Relaxed surfaces of Hf8N9Sc2Sn2 (P4/mmm)

Miller indices refer to the conventional cell with roughly a = 3.2 Å, c = 27.8 Å. A slab's termination, or an adsorbate's site, needn't be the most stable one. Unless it was free, the lattice is the bulk crystal's, which may come from another functional.

A (001) slab (8 Hf, 9 N, 2 Sc and 2 Sn atoms), relaxed in r2SCAN with the first 15 atoms held:
21
Lattice="3.168 0 0 0 3.168 0 0 0 40.6357" pbc="T T F"
Sn 0 0 11.876
Hf 0 0 14.915
N 1.584 1.584 15.021
N 0 0 17.187
Hf 1.584 1.584 17.274
Sc 0 0 19.482
N 1.584 1.584 19.514
N 0 0 21.747
Hf 1.584 1.584 21.717
Hf 0 0 24.025
N 1.584 1.584 24.025
N 0 0 26.304
Hf 1.584 1.584 26.334
N 1.584 1.584 28.537
Sc 0 0 28.569
Sn 0 0 7.434
Hf 1.584 1.584 9.696
N 0 0 30.805
Hf 1.584 1.584 30.772
Hf 0 0 32.957
N 1.584 1.584 33.148

A (001) slab (8 Hf, 9 N, 2 Sc and 2 Sn atoms), relaxed in RPBE with the first 9 atoms held:
21
Lattice="3.2033 0 0 0 3.2033 0 0 0 40.9381" pbc="T T F"
Sn 0 0 6.193
Hf 1.602 1.602 8.498
Sn 0 0 10.719
Hf 0 0 13.825
N 1.602 1.602 13.903
N 0 0 16.108
Hf 1.602 1.602 16.19
Sc 0 0 18.423
N 1.602 1.602 18.452
N 0 0 20.703
Hf 1.602 1.602 20.687
Hf 0 0 23.008
N 1.602 1.602 23.005
N 0 0 25.313
Hf 1.602 1.602 25.322
N 1.602 1.602 27.549
Sc 0 0 27.6
Hf 1.602 1.602 29.812
N 0 0 29.852
Hf 0 0 32.021
N 1.602 1.602 32.224

A (001) slab with O added as an adsorbate (32 Hf, 36 N, 1 O, 8 Sc and 8 Sn atoms), relaxed in RPBE with the first 36 atoms held:
85
Lattice="6.4066 0 0 0 6.4066 0 0 0 40.9381" pbc="T T F"
Sn 0 0 6.193
Sn 3.203 0 6.193
Sn 0 3.203 6.193
Sn 3.203 3.203 6.193
Hf 1.602 1.602 8.498
Hf 4.805 1.602 8.498
Hf 1.602 4.805 8.498
Hf 4.805 4.805 8.498
Sn 0 0 10.719
Sn 3.203 0 10.719
Sn 0 3.203 10.719
Sn 3.203 3.203 10.719
Hf 0 0 13.825
Hf 3.203 0 13.825
Hf 0 3.203 13.825
Hf 3.203 3.203 13.825
N 1.602 1.602 13.903
N 4.805 1.602 13.903
N 1.602 4.805 13.903
N 4.805 4.805 13.903
N 0 0 16.108
N 3.203 0 16.108
N 0 3.203 16.108
N 3.203 3.203 16.108
Hf 1.602 1.602 16.19
Hf 4.805 1.602 16.19
Hf 1.602 4.805 16.19
Hf 4.805 4.805 16.19
Sc 0 0 18.423
Sc 3.203 0 18.423
Sc 0 3.203 18.423
Sc 3.203 3.203 18.423
N 1.602 1.602 18.452
N 4.805 1.602 18.452
N 1.602 4.805 18.452
N 4.805 4.805 18.452
N 0 0 20.712
N 3.203 0 20.699
Hf 1.602 1.602 20.687
Hf 4.805 1.602 20.687
N 0 3.203 20.699
N 3.203 3.203 20.712
Hf 1.602 4.805 20.687
Hf 4.805 4.805 20.687
Hf 0 0 23.026
Hf 3.203 0 23.005
N 1.602 1.602 23.017
N 4.805 1.602 23.017
Hf 0 3.203 23.005
Hf 3.203 3.203 23.024
N 1.602 4.805 23.017
N 4.805 4.805 23.017
N 0 0 25.313
N 3.203 0 25.323
Hf 1.605 1.605 25.346
Hf 4.802 1.605 25.346
N 0 3.203 25.323
N 3.203 3.203 25.335
Hf 1.605 4.802 25.346
Hf 4.802 4.802 25.346
Sc 0 0 27.557
Sc 3.203 0 27.637
N 1.601 1.601 27.578
N 4.805 1.601 27.578
Sc 0 3.203 27.637
Sc 3.203 3.203 27.613
N 1.601 4.805 27.578
N 4.805 4.805 27.578
N 0 0 29.837
Hf 1.571 1.571 29.836
Hf 4.836 1.571 29.836
Hf 1.571 4.836 29.836
Hf 4.836 4.836 29.836
N 3.203 0 29.914
N 0 3.203 29.914
N 3.203 3.203 29.943
Hf 3.203 0 32.076
Hf 0 3.203 32.076
Hf 3.203 3.203 32.077
N 1.621 1.621 32.179
N 4.785 1.621 32.179
N 1.621 4.785 32.179
N 4.785 4.785 32.179
Hf 0 0 32.698
O 0 0 34.492

A (001) slab with O added as an adsorbate (32 Hf, 36 N, 1 O, 8 Sc and 8 Sn atoms), relaxed in RPBE with the first 36 atoms held:
85
Lattice="6.4066 0 0 0 6.4066 0 0 0 40.9381" pbc="T T F"
Sn 0 0 6.193
Sn 3.203 0 6.193
Sn 0 3.203 6.193
Sn 3.203 3.203 6.193
Hf 1.602 1.602 8.498
Hf 4.805 1.602 8.498
Hf 1.602 4.805 8.498
Hf 4.805 4.805 8.498
Sn 0 0 10.719
Sn 3.203 0 10.719
Sn 0 3.203 10.719
Sn 3.203 3.203 10.719
Hf 0 0 13.825
Hf 3.203 0 13.825
Hf 0 3.203 13.825
Hf 3.203 3.203 13.825
N 1.602 1.602 13.903
N 4.805 1.602 13.903
N 1.602 4.805 13.903
N 4.805 4.805 13.903
N 0 0 16.108
N 3.203 0 16.108
N 0 3.203 16.108
N 3.203 3.203 16.108
Hf 1.602 1.602 16.19
Hf 4.805 1.602 16.19
Hf 1.602 4.805 16.19
Hf 4.805 4.805 16.19
Sc 0 0 18.423
Sc 3.203 0 18.423
Sc 0 3.203 18.423
Sc 3.203 3.203 18.423
N 1.602 1.602 18.452
N 4.805 1.602 18.452
N 1.602 4.805 18.452
N 4.805 4.805 18.452
N 0 0 20.705
N 3.203 -0.001 20.703
Hf 1.602 1.602 20.685
Hf 4.804 1.602 20.685
N 0 3.203 20.705
N 3.203 3.204 20.703
Hf 1.602 4.805 20.684
Hf 4.804 4.805 20.684
Hf 0 0 23.012
N 1.601 1.602 23.019
N 4.805 1.602 23.019
Hf 0 3.203 23.012
Hf 3.203 3.204 23.009
N 1.601 4.805 23.012
N 4.805 4.805 23.012
Hf 3.203 6.406 23.009
N 0 0 25.315
N 3.203 0 25.317
Hf 1.603 1.602 25.349
Hf 4.804 1.602 25.349
N 0 3.203 25.315
N 3.203 3.203 25.317
Hf 1.603 4.805 25.34
Hf 4.804 4.805 25.34
Sc 0 0.006 27.593
Sc 3.203 0.011 27.606
N 1.598 1.602 27.585
N 4.808 1.602 27.585
Sc 0 3.197 27.593
Sc 3.203 3.192 27.606
N 1.601 4.805 27.566
N 4.805 4.805 27.566
Hf 1.56 1.602 29.832
Hf 4.846 1.602 29.832
Hf 1.566 4.805 29.805
Hf 4.841 4.805 29.805
N 3.203 0.008 29.881
N 3.203 3.196 29.881
N 0 -0.001 29.966
N 0 3.204 29.966
Hf 3.203 0.013 32.013
Hf 3.203 3.19 32.013
N 1.745 4.805 31.996
N 4.662 4.805 31.996
N 1.585 1.602 32.278
N 4.821 1.602 32.278
Hf 0 3.318 32.377
Hf 0 6.292 32.377
O 0 4.805 33.797

A (001) slab (32 Hf, 36 N, 8 Sc and 8 Sn atoms), relaxed in RPBE with the first 36 atoms held:
84
Lattice="6.4066 0 0 0 6.4066 0 0 0 40.9381" pbc="T T F"
Sn 0 0 6.193
Sn 3.203 0 6.193
Sn 0 3.203 6.193
Sn 3.203 3.203 6.193
Hf 1.602 1.602 8.498
Hf 4.805 1.602 8.498
Hf 1.602 4.805 8.498
Hf 4.805 4.805 8.498
Sn 0 0 10.719
Sn 3.203 0 10.719
Sn 0 3.203 10.719
Sn 3.203 3.203 10.719
Hf 0 0 13.825
Hf 3.203 0 13.825
Hf 0 3.203 13.825
Hf 3.203 3.203 13.825
N 1.602 1.602 13.903
N 4.805 1.602 13.903
N 1.602 4.805 13.903
N 4.805 4.805 13.903
N 0 0 16.108
N 3.203 0 16.108
N 0 3.203 16.108
N 3.203 3.203 16.108
Hf 1.602 1.602 16.19
Hf 4.805 1.602 16.19
Hf 1.602 4.805 16.19
Hf 4.805 4.805 16.19
Sc 0 0 18.423
Sc 3.203 0 18.423
Sc 0 3.203 18.423
Sc 3.203 3.203 18.423
N 1.602 1.602 18.452
N 4.805 1.602 18.452
N 1.602 4.805 18.452
N 4.805 4.805 18.452
N 0 0 20.707
N 3.203 0 20.708
Hf 1.602 1.602 20.68
Hf 4.805 1.602 20.68
N 0 3.203 20.708
N 3.203 3.203 20.708
Hf 1.602 4.805 20.68
Hf 4.805 4.805 20.68
Hf 0 0 23.017
Hf 3.203 0 23.02
N 1.602 1.602 23.001
N 4.805 1.602 23.001
Hf 0 3.203 23.02
Hf 3.203 3.203 23.019
N 1.602 4.805 23.001
N 4.805 4.805 23.001
N 0 0 25.327
N 3.203 0 25.329
Hf 1.602 1.602 25.329
Hf 4.805 1.602 25.329
N 0 3.203 25.329
N 3.203 3.203 25.328
Hf 1.602 4.805 25.329
Hf 4.805 4.805 25.329
Sc 0 0 27.612
Sc 3.203 0 27.609
N 1.602 1.602 27.567
N 4.805 1.602 27.567
Sc 0 3.203 27.609
Sc 3.203 3.203 27.61
N 1.602 4.805 27.567
N 4.805 4.805 27.567
Hf 1.602 1.602 29.84
Hf 4.805 1.602 29.84
Hf 1.602 4.805 29.84
Hf 4.805 4.805 29.84
N 0 0 29.854
N 3.203 0 29.855
N 0 3.203 29.855
N 3.203 3.203 29.855
Hf 0 0 32.041
Hf 3.203 0 32.041
Hf 0 3.203 32.041
Hf 3.203 3.203 32.042
N 1.602 1.602 32.256
N 4.805 1.602 32.256
N 1.602 4.805 32.256
N 4.805 4.805 32.256
